Relaxed structures: P63/mmc TiSe(10-10) on P63/mmc AlTi4N3(0001)

6 cells of TiSe(10-10) on 18 of AlTi4N3(0001), with [1-210] along [01-10]; the film is strained by +3.3% and −3.2% in the plane and +0.5% along its normal. The learned potential PET-MAD placed the film on the substrate, for up to three pairs of terminations. DFT then relaxed up to 6 Å on each side of the interface, with the rest of the substrate held and the rest of the film rigid, and the same atoms of each slab alone.

The interface (18 Al, 54 N, 48 Se and 120 Ti atoms), relaxed in r2SCAN+rVV10:
240
Lattice="-8.9354 -5.1589 0 4.4677 -12.8972 0 0 0 35.84" pbc="T T F"
Al -4.472 -14.622 6.829
Al -1.493 -14.621 6.829
Al -5.961 -12.042 6.829
Al -2.982 -12.042 6.829
Al -0.004 -12.042 6.829
Al 2.974 -12.042 6.829
Al -4.472 -9.463 6.829
Al -1.493 -9.463 6.829
Al 1.485 -9.463 6.829
Al -5.961 -6.883 6.829
Al -2.982 -6.883 6.829
Al -0.004 -6.883 6.829
Al -7.45 -4.304 6.829
Al -4.472 -4.304 6.829
Al -1.493 -4.304 6.829
Al 1.485 -4.304 6.829
Al -2.982 -1.724 6.829
Al -0.004 -1.724 6.829
Ti -2.983 -15.478 9.051
Ti -4.472 -12.899 9.051
Ti -1.493 -12.899 9.051
Ti 1.485 -12.899 9.051
Ti -5.961 -10.319 9.051
Ti -2.983 -10.319 9.051
Ti -0.004 -10.319 9.051
Ti 2.974 -10.319 9.051
Ti -7.45 -7.74 9.051
Ti -4.472 -7.74 9.051
Ti -1.494 -7.74 9.051
Ti 1.485 -7.74 9.051
Ti -5.961 -5.16 9.051
Ti -2.983 -5.16 9.051
Ti -0.004 -5.16 9.051
Ti -4.472 -2.581 9.051
Ti -1.494 -2.581 9.051
Ti -0.004 -0.001 9.051
N -4.471 -16.337 10.203
N -2.982 -13.758 10.203
N -0.004 -13.758 10.203
N -4.471 -11.178 10.203
N -1.493 -11.178 10.203
N 1.486 -11.178 10.203
N -5.961 -8.599 10.203
N -2.982 -8.599 10.203
N -0.004 -8.599 10.203
N 2.975 -8.599 10.203
N -7.45 -6.019 10.203
N -4.471 -6.019 10.203
N -1.493 -6.019 10.203
N 1.486 -6.019 10.203
N -5.961 -3.44 10.203
N -2.982 -3.44 10.203
N -0.004 -3.44 10.203
N -1.493 -0.861 10.203
Ti -2.985 -17.197 11.399
Ti -4.474 -14.618 11.399
Ti -1.496 -14.618 11.399
Ti 1.483 -14.618 11.399
Ti -5.964 -12.038 11.399
Ti -2.985 -12.038 11.399
Ti -0.007 -12.038 11.399
Ti 2.972 -12.038 11.399
Ti -4.474 -9.459 11.399
Ti -1.496 -9.459 11.399
Ti 1.482 -9.459 11.399
Ti -5.964 -6.88 11.399
Ti -2.985 -6.88 11.399
Ti -0.007 -6.88 11.399
Ti -4.474 -4.3 11.399
Ti -1.496 -4.3 11.399
Ti 1.483 -4.3 11.399
Ti -0.007 -1.721 11.399
N -2.986 -15.479 12.643
N -4.477 -12.895 12.646
N -1.492 -12.901 12.647
N -2.985 -10.323 12.646
N -0.008 -10.316 12.646
N 2.968 -10.312 12.643
N -7.45 -7.735 12.647
N -4.479 -7.743 12.64
N -1.496 -7.745 12.644
N 1.475 -7.739 12.65
N -5.968 -5.16 12.646
N -2.982 -5.159 12.642
N 0.001 -5.159 12.649
N -4.471 -2.58 12.649
N 1.486 -12.902 12.653
N 4.457 -12.9 12.652
N -5.963 -10.324 12.652
N -1.49 -2.576 12.653
Ti -4.495 -16.341 13.899
Ti -2.994 -13.759 13.883
Ti -0.002 -13.768 13.915
Ti -4.481 -11.183 13.915
Ti -1.496 -11.177 13.91
Ti 1.486 -11.178 13.899
Ti -5.97 -8.607 13.894
Ti -2.988 -8.608 13.903
Ti -0.008 -8.596 13.931
Ti 2.963 -8.579 13.915
Ti -7.465 -6.014 13.925
Ti -4.487 -6.029 13.897
Ti -1.478 -6.021 13.884
Ti 1.493 -6.035 13.922
Ti -5.953 -3.445 13.9
Ti -2.963 -3.421 13.91
Ti -0.009 -3.436 13.909
Ti -1.482 -0.862 13.934
N -2.993 -6.903 15.048
N -4.49 -14.586 15.108
N -1.48 -14.632 15.107
N -2.959 -12.045 15.099
N 0.006 -12.017 15.071
N 2.967 -12.038 15.142
N -7.425 -9.462 15.132
N -4.475 -9.457 15.103
N -1.505 -9.46 15.145
N 1.442 -9.429 15.109
N -0.013 -6.924 15.125
N -5.96 -6.847 15.107
N -7.464 -4.314 15.092
N -4.469 -4.304 15.088
N -1.465 -4.29 15.112
N -0.017 -1.716 15.142
N -5.965 -12.062 15.161
N -2.973 -1.75 15.152
Ti -2.998 -15.49 16.149
Ti -2.966 -5.149 16.137
Ti -1.446 -12.889 16.235
Ti 1.466 -12.941 16.229
Ti 2.917 -10.256 16.174
Ti -7.432 -7.7 16.212
Ti -4.499 -7.747 16.244
Ti 0.048 -5.23 16.191
Ti -4.422 -12.88 16.255
Ti 4.44 -12.896 16.338
Ti -5.937 -10.348 16.268
Ti -2.987 -10.324 16.257
Ti -0.011 -10.322 16.272
Ti -1.561 -7.734 16.257
Ti -5.965 -5.103 16.286
Ti -4.45 -2.637 16.31
Ti 1.474 -7.742 16.383
Ti -1.454 -2.588 16.361
Se -2.707 -13.981 18.148
Se 0.225 -12.007 18.23
Se -6.129 -8.644 18.188
Se -3.227 -6.613 18.169
Se -5.038 -16.229 18.272
Se -0.81 -4.476 18.34
Ti -3.369 -4.093 18.617
Ti -2.488 -16.47 18.656
Ti -2.326 -11.59 18.826
Ti -3.559 -9.025 18.828
Ti 2.541 -13.067 18.901
Ti 1.521 -9.972 18.904
Ti 1.572 -5.564 18.921
Ti 0.515 -2.454 18.927
Ti -5.128 -13.503 19.04
Ti -0.78 -7.147 19.045
Ti -0.131 -14.411 19.086
Ti -5.785 -6.244 19.068
Se -4.576 -11.156 20.05
Se 1.512 -7.767 20.032
Se -1.335 -9.487 20.063
Se -8.123 -5.476 20.122
Se -2.237 -2.271 20.141
Se -5.159 -3.899 20.261
Se -1.208 -13.047 21.047
Se -4.703 -7.607 21.045
Se -4.013 -14.863 21.074
Se 1.932 -11.459 21.067
Se -1.858 -5.815 21.105
Se 1.133 -4.057 21.076
Ti 2.56 -9.146 21.935
Ti 0.512 -6.366 21.949
Ti 1.147 -13.703 21.957
Ti -7.069 -6.957 21.958
Ti -1.585 -15.318 22.142
Ti -3.63 -12.592 22.079
Ti -2.281 -8.083 22.086
Ti -4.553 -17.091 22.227
Ti -0.511 -10.865 22.159
Ti -5.377 -9.797 22.166
Ti -4.297 -5.348 22.163
Ti -1.318 -3.571 22.224
Se -5.974 -12.055 23.078
Se -2.945 -10.338 23.102
Se 0.083 -8.615 23.08
Se -6.652 -4.731 23.125
Se -3.697 -3.035 23.126
Se -0.708 -1.303 23.075
Se -2.569 -13.986 24.094
Se 0.409 -12.266 24.094
Se 3.388 -10.546 24.094
Se -6.292 -8.397 24.094
Se -3.314 -6.677 24.094
Se -0.335 -4.958 24.094
Ti -3.159 -16.208 25.118
Ti -0.181 -14.488 25.118
Ti -4.957 -13.486 25.119
Ti 2.798 -12.769 25.118
Ti -1.979 -11.767 25.119
Ti -6.882 -10.619 25.118
Ti 1 -10.047 25.119
Ti -3.904 -8.9 25.118
Ti -0.925 -7.18 25.118
Ti -5.702 -6.178 25.119
Ti -2.723 -4.458 25.119
Ti 0.255 -2.739 25.119
Se -4.435 -11.191 25.915
Se -1.457 -9.472 25.915
Se 1.522 -7.752 25.915
Se -8.159 -5.603 25.915
Se -5.18 -3.883 25.915
Se -2.202 -2.163 25.915
Se -4.052 -14.842 27.238
Se -1.073 -13.122 27.238
Se 1.905 -11.403 27.238
Se -4.796 -7.534 27.238
Se -1.818 -5.814 27.238
Se 1.161 -4.094 27.238
Ti -4.494 -17.272 27.842
Ti -1.515 -15.552 27.842
Ti 1.463 -13.832 27.842
Ti -3.601 -12.413 27.837
Ti -0.623 -10.693 27.837
Ti -5.238 -9.963 27.842
Ti 2.356 -8.973 27.837
Ti -2.26 -8.244 27.842
Ti -7.324 -6.824 27.837
Ti 0.719 -6.524 27.842
Ti -4.346 -5.104 27.837
Ti -1.368 -3.385 27.837
Se -5.91 -12.049 29.143
Se -2.931 -10.33 29.143
Se 0.047 -8.61 29.143
Se -6.654 -4.741 29.143
Se -3.676 -3.021 29.143
Se -0.697 -1.302 29.143

The strained slab of P63/mmc TiSe(10-10) alone (48 Se and 48 Ti atoms), relaxed in r2SCAN+rVV10:
96
Lattice="-8.9354 -5.1589 0 4.4677 -12.8972 0 0 0 25.6" pbc="T T F"
Se -2.574 -13.983 7.266
Se 0.405 -12.264 7.266
Se 3.383 -10.544 7.266
Se -6.297 -8.394 7.266
Se -3.318 -6.675 7.266
Se -0.34 -4.955 7.266
Ti -3.203 -16.094 8.551
Ti -0.225 -14.375 8.551
Ti -4.919 -13.592 8.552
Ti 2.754 -12.655 8.551
Ti -1.941 -11.873 8.552
Ti -6.926 -10.505 8.551
Ti 1.038 -10.153 8.552
Ti -3.948 -8.786 8.551
Ti -0.969 -7.066 8.551
Ti -5.664 -6.284 8.552
Ti -2.686 -4.564 8.552
Ti 0.293 -2.845 8.552
Se -4.436 -11.189 9.089
Se -1.457 -9.469 9.089
Se 1.522 -7.75 9.089
Se -8.159 -5.6 9.089
Se -5.18 -3.881 9.089
Se -2.202 -2.161 9.089
Se -4.069 -14.849 10.446
Se -1.091 -13.129 10.446
Se 1.888 -11.41 10.446
Se -4.814 -7.541 10.446
Se -1.835 -5.821 10.446
Se 1.143 -4.101 10.446
Ti -4.62 -17.156 11.154
Ti -1.641 -15.437 11.154
Ti 1.337 -13.717 11.154
Ti -3.521 -12.541 11.151
Ti -0.543 -10.821 11.151
Ti -5.364 -9.848 11.154
Ti 2.436 -9.101 11.151
Ti -2.386 -8.128 11.154
Ti -7.244 -6.952 11.151
Ti 0.593 -6.409 11.154
Ti -4.266 -5.232 11.151
Ti -1.287 -3.513 11.151
Se -5.931 -12.055 12.252
Se -2.953 -10.335 12.252
Se 0.026 -8.616 12.252
Se -6.676 -4.746 12.252
Se -3.697 -3.027 12.252
Se -0.719 -1.307 12.252
Se -2.581 -13.988 13.298
Se 0.397 -12.269 13.298
Se 3.376 -10.549 13.298
Se -6.305 -8.4 13.298
Se -3.326 -6.68 13.298
Se -0.348 -4.96 13.298
Ti -3.171 -16.211 14.322
Ti -0.193 -14.491 14.322
Ti -4.97 -13.489 14.323
Ti 2.786 -12.771 14.322
Ti -1.991 -11.769 14.323
Ti -6.894 -10.622 14.322
Ti 0.988 -10.05 14.323
Ti -3.916 -8.902 14.322
Ti -0.937 -7.183 14.322
Ti -5.714 -6.181 14.323
Ti -2.736 -4.461 14.323
Ti 0.243 -2.741 14.323
Se -4.448 -11.194 15.119
Se -1.469 -9.475 15.119
Se 1.509 -7.755 15.119
Se -8.171 -5.605 15.119
Se -5.192 -3.886 15.119
Se -2.214 -2.166 15.119
Se -4.064 -14.845 16.442
Se -1.085 -13.125 16.442
Se 1.893 -11.405 16.442
Se -4.809 -7.536 16.442
Se -1.83 -5.817 16.442
Se 1.149 -4.097 16.442
Ti -4.506 -17.275 17.046
Ti -1.527 -15.555 17.046
Ti 1.451 -13.835 17.046
Ti -3.614 -12.415 17.04
Ti -0.635 -10.696 17.04
Ti -5.25 -9.966 17.046
Ti 2.343 -8.976 17.04
Ti -2.272 -8.247 17.046
Ti -7.337 -6.827 17.04
Ti 0.706 -6.527 17.046
Ti -4.358 -5.107 17.04
Ti -1.38 -3.387 17.04
Se -5.922 -12.052 18.346
Se -2.943 -10.332 18.346
Se 0.035 -8.613 18.346
Se -6.666 -4.744 18.346
Se -3.688 -3.024 18.346
Se -0.71 -1.304 18.346
